Computed properties of RbGaPH (P3m1)

This crystal was derived from NaGaPH (P3m1; itself a constructed crystal) by replacing Na by Rb.

How was it computed?
The geometry is from r2SCAN (VASP, 520 eV cutoff) under symmetry constraints. Single-point runs followed with the hybrid HSE06 (VASP) and PBEsol+D3(BJ)+SOC (GPAW). Values from PBEsol (Quantum ESPRESSO) follow a separate relaxation.

Computing times, on virtual CPUs of a shared Intel Xeon server
Method | k-points | One run
r2SCAN (VASP) | 9×9×5 | not given
PBEsol (Quantum ESPRESSO) | 9×9×5 | not given
PBEsol+D3(BJ)+SOC (GPAW) | 9×9×5 | 45 s on 2 CPUs
MS2 (GPAW) | 9×9×5 | 82 s on 2 CPUs
TASK (VASP) | 9×9×5 | not given
HSE06 (VASP) | 5×5×3 | not given
DD-RSH-CAM (VASP) | 5×5×3 | not given
RPA@r2SCAN (VASP) | n/a | not given
One run is the wall time to compute the 4-atom cell from scratch, at fixed geometry with those k-points, plus any analysis of its bands, orbitals and charges, which differs between methods. One run of DD-RSH-CAM (VASP) leaves out the run for its permittivity. The RPA's time for a cell covers about twenty starts of its program, on the primitive cell and several k-meshes, which count as one run.

The formation energy's elemental references include orthorhombic P.

Where are the atoms?
The crystal is trigonal (P3m1). Its primitive cell in extended XYZ format, in Å:
4
Lattice="3.9577 0 0 -1.9788 3.4274 0 0 0 6.292" pbc="T T T"
H 0 2.285 1.398
Rb 0 0 0.027
P 1.979 1.142 3.77
Ga 0 2.285 3.029

Rb has 3 H at 2.66 Å; Ga has 1 H at 1.63 and 3 P at 2.40 Å.

What does the calculation predict?
Property | Method and value
Band gap (eV) | r2SCAN gives 2.09, HSE06 gives 2.58, PBEsol gives 1.60, PBEsol+D3(BJ)+SOC gives 1.56
Formation energy (eV/atom) | r2SCAN gives −0.467, PBEsol gives −0.381
Volume per atom (Å³) | r2SCAN gives 21.34, PBEsol gives 20.81
Mean static permittivity | PBEsol gives 10.2
Bulk modulus (GPa) | PBEsol gives 39
Harmonic-mean electron mass (m_e) | r2SCAN gives 0.164, PBEsol gives 0.144, PBEsol+D3(BJ)+SOC gives 0.144
Harmonic-mean hole mass (m_e) | PBEsol gives 0.58, PBEsol+D3(BJ)+SOC gives 0.80
Mean electronic permittivity | PBEsol gives 6.78
Shear modulus (GPa) | PBEsol gives 26

In r2SCAN the gap is direct; the valence edge is mainly P p and H s; the conduction edge is mainly Ga s and P s.

What is known of its stability?
At 0 K, PBEsol finds no imaginary vibration at the zone centre. The RPA's numerical error is about 5 meV per atom in a crystal with a clear gap and 15 in one without, or at times three times that, so it doesn't resolve smaller differences. In RPA@r2SCAN (VASP), at the r2SCAN geometry, this crystal's formation energy from the elements is −0.459 eV/atom.